Relaxed structures: Ia-3 Tm2O3(110) on P213 ZrOS(110)

2 cells of Tm2O3(110) on 3 of ZrOS(110), with [001] along [1-11]; the film is strained by −4.6% and −4.6% in the plane and +5.1% along its normal. The learned potential PET-MAD placed the film on the substrate, for up to three pairs of terminations. DFT then relaxed up to 6 Å on each side of the interface, with the rest of the substrate held and the rest of the film rigid, and the same atoms of each slab alone.

The strained slab of Ia-3 Tm2O3(110) alone (120 O and 80 Tm atoms), relaxed in r2SCAN+rVV10:
200
Lattice="5.708 8.0724 0 -11.416 8.0724 0 0 0 32" pbc="T T F"
O -5.313 8.553 7.145
O 3.249 8.553 7.145
O -2.438 6.882 7.232
O -5.292 14.955 7.232
O -0.945 2.953 7.314
Tm -1.924 4.813 7.303
O -8.341 10.174 7.305
O 0.221 10.174 7.305
O -3.799 11.026 7.314
Tm -4.778 12.886 7.303
Tm -4.661 6.596 7.52
Tm 3.902 6.596 7.52
Tm 1.123 2.639 7.582
Tm -1.732 10.712 7.582
O -6.805 6.242 7.711
O 1.758 6.242 7.711
Tm -7.318 8.422 7.748
Tm 1.244 8.422 7.748
O -3.873 4.552 7.801
O -6.727 12.624 7.801
Tm -1.627 1.488 8.85
Tm -4.481 9.56 8.85
O 0.561 1.378 9.155
O 1.701 3.771 9.213
O -1.2 5.22 9.222
O -2.292 9.451 9.155
O -1.153 11.844 9.213
O -4.054 13.293 9.222
Tm -2 7.329 9.316
Tm -7.622 11.389 9.277
Tm 0.94 11.389 9.277
Tm -4.854 15.402 9.316
O -6.528 9.57 9.44
O 2.034 9.57 9.44
O -4.224 7.396 9.459
O 4.338 7.396 9.459
O -8.481 7.738 9.502
O 0.081 7.738 9.502
Tm -7.639 5.719 9.623
Tm 0.923 5.719 9.623
O -3.938 4.536 10.902
O -6.792 12.609 10.902
O -1.358 2.406 10.983
Tm 0.871 2.594 10.978
O -4.212 10.479 10.983
Tm -1.983 10.667 10.978
Tm -1.799 4.566 11.249
O -6.514 6.681 11.189
O 2.048 6.681 11.189
Tm -7.457 8.614 11.245
Tm 1.106 8.614 11.245
Tm -4.652 12.639 11.249
O -8.45 10.516 11.279
O 0.112 10.516 11.279
Tm -4.436 6.559 11.524
Tm 4.126 6.559 11.524
O -2.207 6.743 11.472
O -5.061 14.816 11.472
O 0.35 4.588 11.57
O -2.504 12.661 11.57
Tm -4.5 3.463 12.851
Tm -7.354 11.536 12.851
O 0.71 1.772 13.008
O -8.405 7.635 12.999
O 0.157 7.635 12.999
O -6.474 9.49 13.002
O 2.088 9.49 13.002
O -2.144 9.845 13.008
Tm -1.536 1.883 13.148
Tm -7.342 5.78 13.148
Tm 1.22 5.78 13.148
Tm -4.39 9.956 13.148
O -2.388 3.963 13.29
O -5.239 5.397 13.299
O 3.323 5.397 13.299
O -4.135 7.835 13.297
O 4.427 7.835 13.297
O -5.242 12.035 13.29
Tm -10.476 7.686 13.448
Tm -1.914 7.686 13.448
O 0.362 4.579 14.752
Tm -7.551 8.775 14.776
Tm 1.011 8.775 14.776
O -8.154 10.96 14.837
O 0.408 10.96 14.837
O -2.492 12.652 14.752
O -2.493 6.327 15.032
O -5.347 14.4 15.032
Tm 1.075 2.547 15.074
Tm -4.634 6.582 15.075
Tm 3.928 6.582 15.075
O -6.774 6.84 15.119
O 1.788 6.84 15.119
Tm -1.779 10.619 15.074
O -1.113 2.205 15.312
O -3.967 10.277 15.312
Tm -1.714 4.392 15.373
O -9.629 8.588 15.396
O -1.067 8.588 15.396
Tm -4.568 12.464 15.373
Tm -7.355 5.479 16.701
Tm 1.207 5.479 16.701
O -5.132 5.331 16.853
O 3.43 5.331 16.853
O -4.028 7.77 16.851
O 4.534 7.77 16.851
O -6.879 9.205 16.86
O 1.683 9.205 16.86
Tm -1.925 7.389 17.001
Tm -7.731 11.284 17
Tm 0.831 11.284 17
Tm -4.779 15.461 17.001
O 1.44 3.321 17.142
O -2.793 3.678 17.147
O -1.414 11.393 17.142
O -5.647 11.75 17.147
O -0.862 5.533 17.151
O -3.716 13.605 17.151
Tm -1.912 1.633 17.299
Tm -4.766 9.706 17.299
Tm -4.819 6.585 18.627
Tm 3.743 6.585 18.627
O -9.64 8.596 18.604
O -1.079 8.596 18.604
O -7.08 6.425 18.688
O 1.482 6.424 18.688
O -0.825 2.635 18.882
Tm -1.781 4.567 18.927
Tm -7.486 8.601 18.926
Tm 1.076 8.601 18.926
O -3.679 10.707 18.882
Tm -4.635 12.64 18.927
O -2.735 6.5 18.972
O -5.589 14.572 18.972
Tm 1.261 2.544 19.224
O -5.333 8.606 19.248
O 3.229 8.606 19.248
Tm -1.593 10.616 19.224
O -7.895 10.779 19.163
O 0.667 10.779 19.163
Tm -10.192 7.51 20.631
Tm -1.63 7.51 20.631
O -0.773 5.458 20.739
O -3.627 13.53 20.739
O -2.684 3.57 20.752
O -4.992 5.812 20.772
O 3.57 5.812 20.772
O -5.538 11.642 20.752
Tm -1.643 1.7 20.938
Tm -7.241 5.923 20.909
Tm 1.321 5.923 20.909
Tm -4.496 9.773 20.938
O 0.472 1.372 21.099
O 1.582 3.776 21.081
O -8.057 8.031 21.09
O 0.505 8.031 21.09
O -2.382 9.445 21.099
O -1.272 11.848 21.081
Tm -4.777 3.616 21.201
Tm -7.631 11.688 21.201
Tm -1.802 4.717 22.56
O -5.369 8.588 22.628
O 3.194 8.588 22.628
Tm -4.655 12.79 22.56
O -2.396 6.913 22.682
O -5.25 14.986 22.682
Tm -4.639 6.552 22.894
Tm 3.923 6.552 22.894
O -8.169 10.38 22.921
O 0.393 10.38 22.921
Tm 1.074 2.544 23.022
O -1.083 2.756 22.953
Tm -1.78 10.616 23.022
O -3.937 10.828 22.953
O -3.888 4.53 23.149
O -6.913 6.155 23.145
O 1.649 6.155 23.145
O -6.742 12.603 23.149
Tm -7.453 8.407 23.363
Tm 1.109 8.407 23.363
Tm -1.624 1.311 24.541
Tm -4.478 9.383 24.541
O 0.536 1.208 24.619
O -2.318 9.28 24.619
O -1.199 5.096 24.706
O -4.053 13.168 24.706
Tm -4.671 3.392 24.751
Tm -7.525 11.465 24.751
O 1.839 3.725 24.903
Tm -2.043 7.199 24.862
O -1.015 11.797 24.903
Tm -4.897 15.271 24.862
O -4.273 7.174 24.97
O 4.289 7.174 24.97
Tm -7.749 5.571 25.082
Tm 0.813 5.571 25.082
O -8.464 7.572 25.1
O 0.098 7.572 25.1
O -6.491 9.714 25.109
O 2.071 9.714 25.109
